Relaxed structures from a DFT study of GaCl3 adsorbed on bare bixbyite In2O3(111)

They can include metastable forms and reference structures, such as a clean host or a free molecule. Learned potentials proposed many of the starting structures, and made any amorphous part.

A slab (Cl3GaIn48O72), relaxed in r2SCAN+rVV10 with the first 40 atoms held:
124
Lattice="14.3236 0 0 -7.1618 12.4046 0 0 0 29" pbc="T T F"
O -0.072 6.263 5
O 1.769 9.211 5
O -1.705 9.331 5
O 3.417 6.011 5.369
O -3.668 6.436 5.37
O 0.243 12.359 5.369
O 10.505 0.03 5.508
O 8.788 2.981 5.468
O 1.933 3.287 5.507
O 5.347 3.3 5.468
O 7.343 6.12 5.468
O 9.039 9.083 5.508
In -0.003 8.268 5.784
In 6.966 1.944 5.857
In 9.152 5.06 5.857
In 5.36 5.396 5.857
In -1.804 5.543 5.966
In 3.259 8.071 5.965
In -1.462 11.191 5.966
In 10.611 2.016 6.104
In 3.6 2.203 6.105
In 1.517 5.307 6.093
In 7.268 8.181 6.105
In -3.327 8.433 6.094
In 1.802 11.065 6.093
In 0.326 2.225 6.333
In -5.4 11.005 6.333
In 5.066 11.575 6.333
O 1.904 0.682 6.372
O 12.775 1.308 6.37
O 6.798 10.41 6.373
O 5.116 0.781 6.595
O 11.085 4.04 6.595
O 5.277 7.579 6.595
O -0.346 4.232 6.854
O 3.665 9.989 6.854
O -3.326 10.585 6.854
O 1.596 7.308 7.069
O -1.633 7.364 7.07
O 0.03 10.133 7.069
O 7.222 2.193 7.954
O 5.466 5.052 7.952
O 8.805 5.155 7.955
O 10.516 1.809 8.232
O 3.467 2.382 8.236
O 7.495 8.202 8.231
O 1.932 4.867 8.359
O -3.908 8.298 8.375
O 1.976 11.643 8.367
O 0.305 1.984 8.465
O -5.598 11.153 8.474
O 5.28 11.682 8.471
In 10.515 3.99 8.745
In 5.344 1.289 8.757
In 12.58 1.357 8.812
In 5.606 7.127 8.756
In 6.852 10.213 8.812
In 2.035 0.838 8.863
In 0.002 4.135 8.965
In 7.164 4.132 8.971
In -3.583 10.339 8.98
In 3.574 10.332 8.97
In 1.737 6.907 9.123
In -2.037 7.434 9.129
In 0.303 10.454 9.118
In 8.711 1.14 9.189
In 3.806 4.29 9.164
In 8.977 6.98 9.192
O -0.311 6.256 9.509
O 1.875 8.999 9.475
O -1.571 9.531 9.486
O -1.947 3.397 9.551
O 5.184 9.036 9.572
O -3.275 12.389 9.604
O 6.82 0.06 9.711
O 10.848 5.881 9.711
O 3.808 6.469 9.701
O 5.532 3.108 9.976
O 8.867 3.213 9.983
O 7.109 6.072 9.984
O 1.59 0.966 10.932
O 12.761 0.98 10.884
O 7.137 10.523 10.861
O 0.308 3.957 11.079
O -3.836 10.091 11.101
O 3.499 10.683 11.09
O 9.04 0.68 11.344
O 3.273 4.24 11.273
O 9.209 7.49 11.352
O 1.559 6.954 11.529
O -1.886 7.575 11.589
In 2.09 9.096 11.611
In -1.764 9.658 11.625
O 0.361 10.26 11.576
In -0.287 6.006 11.668
In 7.053 0.081 11.843
In -1.591 2.989 11.766
In 10.728 6.08 11.843
In 3.7 6.244 11.845
In 5.355 9.592 11.845
In -3.835 12.256 11.872
In 11.061 0.191 11.97
In 1.855 2.818 12
In 8.63 9.473 11.983
In 8.949 2.875 12.086
In 5.186 3.219 12.078
In 7.357 6.322 12.089
In 7.164 12.36 12.105
O -1.94 4.972 12.41
O 3.812 8.235 12.43
O -1.881 11.588 12.439
O 6.98 2.144 12.473
O 10.895 2.249 12.537
O 8.979 4.97 12.464
O 5.535 5.291 12.467
O 3.677 1.849 12.554
O 6.919 8.315 12.569
O -5.468 11.349 12.931
O 5.402 11.465 12.924
O 0.006 1.995 13.037
Cl 1.428 4.504 14.094
Ga 0.168 2.613 14.769
Cl -1.674 3.321 15.571
Cl 1.486 1.412 15.925
